Relaxed structures from a DFT study of interstitial H near the interface of amorphous HfO2 on amorphous InGa3Zn2O8

They can include metastable forms and reference structures, such as a clean host or a free molecule. Learned potentials proposed many of the starting structures, and made any amorphous part.

A periodic cell (Ga60HHf80In20O320Zn40, charge +1), relaxed in HSE06:
521
Lattice="11 11 0 -11 11 0 0 0 25.96" pbc="T T T"
O -4.756 8.4 0.006
O 6.259 8.392 0.03
Ga 0.832 4.854 0.12
Ga 0.848 15.849 0.17
O 0.595 1.282 0.328
O 0.633 12.34 0.404
Ga -9.208 9.341 0.544
Ga 1.802 9.352 0.562
O 4.516 5.756 0.713
O -6.71 10.973 0.654
O 4.297 10.986 0.668
O 4.487 16.743 0.734
O 0.491 19.065 0.833
O -0.751 5.84 0.912
O 0.496 8.073 0.869
O -7.577 8.447 0.912
O 3.452 8.458 0.926
O -0.752 16.839 0.945
Zn -6.247 12.878 0.975
Zn 4.772 12.889 1
In -1.269 2.419 1.059
In -1.255 13.447 1.12
O -3.315 9.981 1.284
O 7.694 9.969 1.299
O 1.814 5.516 1.588
O -3.834 5.825 1.685
Zn 7.283 11.85 1.689
Zn -3.721 11.864 1.693
O 1.799 16.5 1.667
O -3.845 16.847 1.712
Zn -3.962 7.97 1.763
Zn 7.049 7.965 1.802
In -1.247 9.809 1.811
In 9.767 9.805 1.812
O -9.98 10.346 1.934
O 1.024 10.355 1.948
Zn -5.325 15.553 2.047
Ga -6.514 9.764 2.084
Ga 4.489 9.767 2.109
Ga -9.63 12.245 2.086
Ga 1.401 12.282 2.145
O -7.891 12.999 2.127
O 6.258 13.62 2.138
Zn 5.687 15.573 2.078
O 3.148 13.03 2.187
O -4.81 13.614 2.167
O 0.532 2.968 2.287
Ga 0.551 6.76 2.262
O -2.044 7.784 2.323
Ga 0.485 17.761 2.261
O -2.002 18.784 2.343
In 3.51 6.753 2.414
O 0.576 14.017 2.408
In 3.445 17.757 2.447
Zn 2.495 3.819 2.533
Ga -2.119 5.673 2.494
O -1.668 11.854 2.472
O 9.336 11.854 2.462
Ga -2.136 16.619 2.537
O -2 3.757 2.606
O -2.113 14.733 2.572
Zn 2.6 14.842 2.698
O -5.794 8.071 2.856
O 5.211 8.057 2.971
O 5.753 11.048 2.979
O -5.249 11.05 2.974
O 1.696 18.832 3.148
O 1.791 7.793 3.195
O 4.121 4.87 3.274
O 4.211 15.903 3.369
O -0.425 5.823 3.512
O -7.678 10.159 3.458
O 3.304 10.185 3.452
Zn -3.484 13.919 3.643
Zn 7.586 13.885 3.62
O -0.446 16.797 3.559
Ga -0.056 4.006 3.734
Ga -9.503 9.64 3.724
Ga 1.494 9.641 3.707
Zn -6.989 12.013 3.662
Zn 4.033 12.01 3.706
O -0.736 9.623 3.95
Ga 0.143 15.072 3.889
O -0.7 20.634 3.969
O -9.844 11.741 4.062
O 1.151 11.737 4.082
O -2.826 6.055 4.283
O -2.876 17.094 4.308
O 1.711 4.142 4.4
In -1.984 7.96 4.479
Ga -4.278 10.664 4.457
Ga 6.745 10.685 4.453
In -0.935 11.781 4.488
In 10.079 11.771 4.494
In -1.936 18.964 4.48
O 1.876 15.288 4.564
Ga -5.568 7.875 4.705
O -3.928 8.901 4.686
O 7.15 8.939 4.702
Ga 5.525 7.945 4.843
O -2.997 11.98 4.943
O 8.021 11.991 4.921
O 3.474 17.898 4.875
O -0.821 2.932 5.019
Ga 3.251 4.848 4.982
O -0.755 13.943 5.031
O 3.515 6.71 5.122
O 6.597 14.577 5.076
O -4.414 14.669 5.112
O -7.324 12.969 5.237
Ga 3.446 16.055 5.159
O 3.671 12.949 5.286
Ga -3.787 5.199 5.545
O 1.522 9.277 5.563
Ga -3.77 16.262 5.632
O 1.613 20.29 5.584
O -5.102 6.444 5.717
O -5.149 11.257 5.969
O 5.869 11.264 5.961
In 1.903 12.198 6.015
In -9.098 12.255 5.986
O 6.105 6.674 6.058
Ga 2.701 8.04 6.064
Ga 2.762 19.015 6.124
O 4.444 8.805 6.154
Zn -5.928 13.893 6.161
Zn 5.056 13.914 6.156
O -6.431 8.693 6.331
O -1.299 7.894 6.441
O -1.234 18.863 6.433
O -0.2 0.32 6.557
O 3.968 4.447 6.61
O -0.227 11.319 6.557
Zn -0.056 9.332 6.687
Ga 7.432 12.135 6.735
Zn 0.021 20.319 6.685
Ga -0.546 3.413 6.76
Ga -3.569 12.087 6.764
Ga -0.507 14.332 6.792
O 4.056 15.533 6.841
Zn 4.547 6.197 7.083
Ga -6.27 10.376 7.094
Ga 4.727 10.366 7.063
O -0.287 16.096 7.202
O 1.05 2.642 7.298
O -0.446 5.147 7.282
O -3.05 5.191 7.263
O 1.075 13.576 7.336
O -2.939 16.17 7.325
Zn -5.336 7.239 7.412
H 6.927 7.47 7.386
O -7.974 11.019 7.372
O 3.012 10.98 7.391
Ga -1.603 17.46 7.534
O -1.904 2.349 7.559
Ga -1.872 6.607 7.616
O -4.664 13.341 7.575
O -1.884 13.329 7.589
O 6.319 13.349 7.559
O 2.171 7.332 7.709
O 2.088 18.393 7.713
O -2.699 10.762 7.787
O 8.292 10.793 7.759
O -3.595 7.646 8.239
O 7.413 7.68 8.214
Ga -1.096 11.65 8.205
Ga 9.896 11.681 8.172
Zn 0.942 5.873 8.281
Zn 1.07 16.796 8.273
O 0.433 9.761 8.649
O -5.219 10.405 8.585
O 5.755 10.42 8.568
O 0.438 20.761 8.639
In -3.307 3.613 8.664
In -3.274 14.572 8.708
Ga 7.424 9.48 8.822
Ga 4.231 15.657 8.785
O -6.427 6.657 8.894
Ga -3.556 9.415 8.854
Ga -8.79 10.323 8.875
Ga 2.219 10.296 8.907
Zn 1.774 2.659 9.002
O 4.504 6.436 9.014
Zn 1.815 13.598 9.036
O -0.789 6.887 9.21
Zn -5.484 12.47 9.18
Zn 5.47 12.523 9.159
O -7.213 13.836 9.196
O 3.799 13.857 9.162
O -0.715 17.826 9.179
Ga 2.831 7.358 9.511
Ga 2.882 18.387 9.459
Ga 4.2 4.578 9.621
O 3.486 9.124 9.582
O -7.527 9.177 9.572
O 6.03 15.631 9.584
O 2.439 16.441 9.63
O 2.276 5.465 9.724
O -9.069 11.755 9.946
O -4.861 15.58 9.856
Ga -0.284 8.691 10.015
O 1.99 11.73 9.992
O -1.069 11.971 10.036
O 9.905 12.001 10.009
Ga -0.252 19.654 9.977
In 6.376 6.708 10.088
O -2.053 9.321 10.119
O 8.971 9.298 10.055
O -3.791 13.003 10.072
O 7.18 13.052 10.069
In -4.664 6.647 10.191
O -2.12 4.149 10.428
O 6.457 8.869 10.442
O -2.065 15.124 10.436
O -4.57 8.847 10.482
O 1.328 7.856 10.623
O 1.363 18.823 10.603
Ga -1.439 5.858 10.674
Ga -6.14 9.875 10.694
Ga 4.871 9.879 10.678
Ga -1.404 16.841 10.658
O 1.244 3.109 10.805
O -6.178 11.693 10.781
O 4.863 11.694 10.779
O 1.153 14.123 10.762
Ga -2.661 11.929 11.029
Ga 8.308 11.947 10.997
Zn -10.539 11.417 11.109
O -2.805 17.87 11.082
O -2.839 6.858 11.164
Zn 0.511 11.444 11.15
In -7.731 12.949 11.196
In 3.348 12.977 11.221
Ga 1.869 15.767 11.443
O 3.71 4.162 11.496
Ga 1.831 4.8 11.52
Zn -3.776 14.5 11.536
Zn 7.223 14.474 11.532
Ga 8.005 8.811 11.635
O -0.058 5.267 11.722
Ga -3.039 8.81 11.681
O 3.565 14.993 11.72
O 0.003 16.317 11.694
O 5.175 6.718 11.826
O 0.085 20.589 11.837
O -5.897 6.668 11.867
O 0.071 9.604 11.869
In -0.728 3.132 12.024
In -0.714 14.146 12.035
O -3.267 10.68 12.224
O 7.738 10.68 12.184
O -6.487 9.356 12.396
O 4.54 9.377 12.391
Ga 1.119 8.055 12.511
O -2.647 13.115 12.495
O 8.374 13.11 12.482
Ga 4.75 16.056 12.537
Ga 1.154 19.027 12.491
Ga 4.849 5.138 12.566
O 0.049 1.315 12.801
O 2.106 6.339 12.825
O -0.008 12.299 12.821
O 2.129 17.313 12.829
O 2.818 11.936 12.928
O -8.118 11.983 12.964
O -4.74 15.102 13.029
O 6.254 15.118 12.979
Zn -5.299 8.049 13.195
Zn 5.744 8.093 13.186
O 1.434 3.779 13.303
O 7.65 8.232 13.314
O 1.298 14.721 13.331
O -0.41 7.387 13.412
O -3.396 8.231 13.361
O -0.385 18.403 13.404
Zn -0.625 10.435 13.475
Zn 10.419 10.419 13.46
Zn 3.465 10.217 13.635
Zn -7.526 10.214 13.653
O -1.276 15.196 13.815
O -1.182 4.114 13.863
Hf 0.262 5.525 13.901
Hf 0.263 16.519 13.874
Hf 1.609 1.986 14.102
O 2.109 8.621 14.06
Hf -3.571 11.814 14.099
Hf 7.432 11.794 14.088
Hf 1.576 12.941 14.105
O 2.118 19.612 14.056
O 4.292 5.247 14.353
O 4.323 16.243 14.38
Zn -2.083 7.46 14.537
Zn -2.052 18.483 14.524
Hf 3.188 6.945 14.718
O -2.071 10.686 14.747
O 8.95 10.683 14.71
O -5.255 13.019 14.738
O 5.746 13.019 14.71
Hf 3.188 17.917 14.714
O -6.073 7.938 14.973
O 4.943 7.932 14.951
Hf 5.758 15.009 15.049
O -10.455 10.782 15.056
O 0.541 10.793 15.061
Hf -5.288 15.002 15.078
O -4.867 10.611 15.272
O 6.144 10.607 15.261
O -2.51 13.136 15.339
O 8.485 13.118 15.334
O 1.673 5.69 15.379
O 1.668 16.672 15.369
O -7.7 10.581 15.538
O 3.313 10.571 15.533
O 3.044 13.436 15.496
O -7.934 13.461 15.508
O -3.647 5.038 15.597
O -0.921 5.935 15.621
O -3.693 16.044 15.616
O -0.922 16.948 15.612
O 0.443 2.189 15.75
Hf -1.848 4.065 15.835
O 0.423 13.188 15.761
Hf -1.873 15.097 15.808
Hf 9.969 11.84 16.094
Hf -1.045 11.85 16.115
Hf -6.38 11.965 16.131
Hf 4.609 11.983 16.109
O -3.032 18.909 16.138
O -3.035 7.887 16.162
Hf -9.423 9.446 16.159
Hf 1.572 9.46 16.167
Hf -4.828 8.85 16.434
Hf 6.172 8.853 16.436
O 2.726 7.692 16.6
O 2.713 18.671 16.601
O 0.006 8.099 16.715
O 0.001 19.099 16.711
O 5.426 14.943 17.035
O -0.03 4.106 17.067
Hf 0.685 6.193 17.098
O -5.603 14.947 17.061
O -0.047 15.111 17.055
Hf 0.68 17.191 17.08
Hf 1.847 2.981 17.166
Hf 1.833 13.985 17.151
O 5.492 7.17 17.547
O -0.884 10.377 17.503
O 10.11 10.375 17.485
O -5.506 7.174 17.559
O -5.038 12.2 17.622
O 5.943 12.192 17.611
O -2.547 4.262 17.737
Hf -1.861 8.487 17.75
O -2.554 15.266 17.724
Hf -1.863 19.485 17.74
Hf -4.145 5.604 17.818
Hf -4.154 16.6 17.823
O -1.451 1.83 17.866
O -6.059 9.704 17.911
O -3.509 9.68 17.908
O 4.948 9.69 17.93
O 7.49 9.681 17.904
O -8.845 10.072 17.9
O 2.155 10.095 17.9
O -1.469 12.827 17.887
O -7.492 12.855 17.89
O 3.499 12.872 17.883
O 2.183 4.824 18.015
O 2.172 15.823 18.01
Hf -7.313 8.069 18.438
Hf 3.693 8.065 18.444
O 1.067 1.761 18.557
O 1.055 12.774 18.557
O -2.753 6.833 18.688
O -2.758 17.838 18.677
Hf -5.72 13.82 18.82
Hf 5.275 13.823 18.802
Hf -0.931 3.637 18.915
O -0.24 5.75 18.923
Hf -0.939 14.642 18.906
O -0.244 16.756 18.913
O 1.664 7.499 18.987
O 1.663 18.506 18.993
Hf -4.586 10.925 19.219
Hf 6.403 10.923 19.215
Hf 10.073 11.406 19.239
Hf -0.924 11.414 19.255
Hf -8.317 11.48 19.315
Hf 2.67 11.499 19.316
O -4.905 15.735 19.447
O 6.104 15.731 19.438
O -0.864 19.43 19.544
O -0.861 8.422 19.55
O 3.84 6.429 19.667
O 3.836 17.428 19.663
O -4.082 13.082 19.812
O 6.909 13.077 19.795
Hf 1.784 5.612 19.929
Hf 1.777 16.616 19.92
O -6.364 11.924 19.987
O 4.621 11.925 19.983
O -7.73 9.407 20.091
O 3.264 9.403 20.091
O -2.634 10.796 20.115
O 8.362 10.795 20.11
O -10.225 10.779 20.172
O 0.779 10.776 20.173
O 0.749 3.879 20.317
O -2.122 4.512 20.294
O 0.731 14.892 20.326
O -2.132 15.519 20.279
O -1.113 2.062 20.435
O -6.812 14.433 20.442
O 4.194 14.434 20.434
Hf -1.541 17.5 20.445
Hf -1.541 6.499 20.453
Hf 0.968 8.764 20.51
O -1.121 13.071 20.456
Hf 0.962 19.765 20.511
O -4.858 9.74 20.921
O 6.138 9.749 20.93
O -8.618 12.575 21.125
O 2.359 12.597 21.131
Hf 4.734 5.318 21.188
Hf 4.723 16.32 21.187
O 0.409 6.784 21.274
O -2.943 7.688 21.326
Hf -3.412 14.272 21.283
Hf 7.562 14.28 21.264
O 0.404 17.788 21.269
O -2.943 18.688 21.323
Hf 0.576 2.252 21.505
Hf 0.561 13.284 21.535
O 2.651 16.594 21.745
O 2.659 5.598 21.752
Hf -2.901 9.628 21.803
Hf 8.1 9.631 21.803
Hf -6.624 9.045 21.866
Hf 4.371 9.055 21.865
O -0.729 9.464 21.937
O -0.735 20.469 21.932
O -4.384 4.918 21.991
O -5.722 7.179 22.005
O 5.279 7.185 22.007
Hf -6.785 12.998 22.003
Hf 4.199 13.005 22
O -4.374 15.914 21.991
O 2.275 8.445 22.146
O 2.277 19.435 22.141
O -1.888 5.733 22.503
O -6.75 10.958 22.529
O 4.23 10.968 22.531
O -4.779 13.155 22.514
O 6.207 13.154 22.505
O -1.876 16.725 22.494
O -2.324 2.795 22.89
O -2.308 13.804 22.921
O -6.77 14.964 22.902
O 4.219 14.965 22.901
Hf -3.775 17.687 22.945
Hf -3.786 6.695 22.95
O 0.477 3.44 23.099
Hf 1.624 6.777 23.072
O 0.475 14.459 23.135
Hf 1.621 17.769 23.07
O 0.436 0.914 23.212
O 0.428 11.928 23.243
O -3.874 8.738 23.451
O 7.145 8.726 23.467
O -2.33 10.734 23.497
O 8.668 10.739 23.495
Hf -0.34 10.145 23.741
Hf -0.341 21.143 23.739
Hf -1.33 4.327 23.803
Hf -1.337 15.353 23.844
O 0.344 8.212 23.996
O -6.746 8.913 24.011
O 4.258 8.931 24.014
O -7.833 12.698 24.018
O 3.16 12.711 24.031
O 0.324 19.202 23.971
O 3.08 6.358 24.416
Hf -3.906 13.23 24.414
Hf 7.085 13.223 24.395
O 3.081 17.351 24.408
O 0.275 5.788 24.472
O -5.234 5.966 24.465
O 5.772 5.976 24.454
O 0.29 16.787 24.505
Hf 1.264 2.158 24.648
Hf -7.075 10.849 24.558
Hf 3.928 10.868 24.568
O -4.914 11.326 24.706
O 6.084 11.321 24.697
Hf 1.263 13.17 24.681
O -2.574 17.683 24.745
Hf 4.123 4.487 24.773
O -2.59 6.731 24.753
Hf 4.123 15.481 24.78
O -2.975 3.974 24.983
O -9.068 10.281 24.956
O 1.934 10.302 24.982
O -2.994 14.988 24.998
Hf -3.52 9.935 25.125
Hf 7.486 9.935 25.131
Hf 4.624 7.462 25.336
Hf -6.395 7.45 25.356
Hf -0.827 7.358 25.398
O -5.591 14.025 25.419
O 5.414 14.015 25.412
Hf -0.824 18.354 25.39
O -0.341 3.481 25.491
O 2.311 3.812 25.452
O -1.396 9.425 25.514
O -0.345 14.491 25.532
O 2.313 14.821 25.471
O -1.405 20.417 25.507
Zn -3.783 5.513 25.775
Zn -3.795 16.528 25.798
O 8.206 12.345 25.884
O -2.788 12.371 25.906
